Relaxed surfaces of LaZn2 (Imma)

Miller indices refer to the conventional cell with roughly a = 4.7 Å, b = 7.6 Å, c = 7.6 Å. A slab's termination, or an adsorbate's site, needn't be the most stable one. Unless it was free, the lattice is the bulk crystal's, which may come from another functional.

A (011) slab (6 La and 12 Zn atoms), relaxed in r2SCAN:
18
Lattice="4.671 0 0 2.3355 5.3304 0 0 0 29.4151" pbc="T T F"
La 4.671 1.81 7.825
Zn 4.671 5.046 8.135
Zn 2.335 4.065 8.705
Zn 2.335 1.745 9.884
Zn 4.671 0.805 10.778
La 4.671 4.001 10.998
La 2.335 1.738 13.18
Zn 2.335 4.997 13.197
Zn 4.671 4.098 14.169
Zn 4.671 1.727 15.246
Zn 2.335 0.829 16.218
La 2.335 4.088 16.235
La 4.671 1.824 18.417
Zn 4.671 5.02 18.637
Zn 2.335 4.08 19.531
Zn 2.335 1.76 20.71
Zn 4.671 0.779 21.28
La 4.671 4.015 21.59

A (121) slab (10 La and 20 Zn atoms), relaxed in r2SCAN:
30
Lattice="5.8196 0 0 -2.9172 8.3114 0 0 0 28.2039" pbc="T T F"
Zn 1.983 2.444 8.247
La -2.608 7.998 8.474
La -0.856 3.564 8.629
Zn 0.17 6.541 8.731
Zn 2.131 4.973 8.88
Zn 3.229 0.638 9.449
Zn -1.73 5.795 10.529
Zn 5.006 1.444 11.134
La 2.183 2.943 11.331
Zn -1.611 8.25 11.423
La 1.187 6.731 11.595
Zn -0.773 3.918 12.081
Zn 3.048 0.73 13.299
Zn 1.006 4.632 13.994
La -1.666 6.23 14.011
La 0.065 1.665 14.193
Zn 3.212 3.264 14.21
Zn 1.17 7.165 14.905
Zn -0.829 3.977 16.123
La 3.031 1.165 16.609
Zn 2.912 7.957 16.781
La 2.035 4.953 16.873
Zn -0.788 6.452 17.07
Zn 0.128 2.101 17.675
Zn 0.989 7.258 18.755
Zn 2.087 2.922 19.324
Zn 4.049 1.354 19.473
La -0.745 4.331 19.575
La -1.911 8.209 19.73
Zn 2.235 5.451 19.957
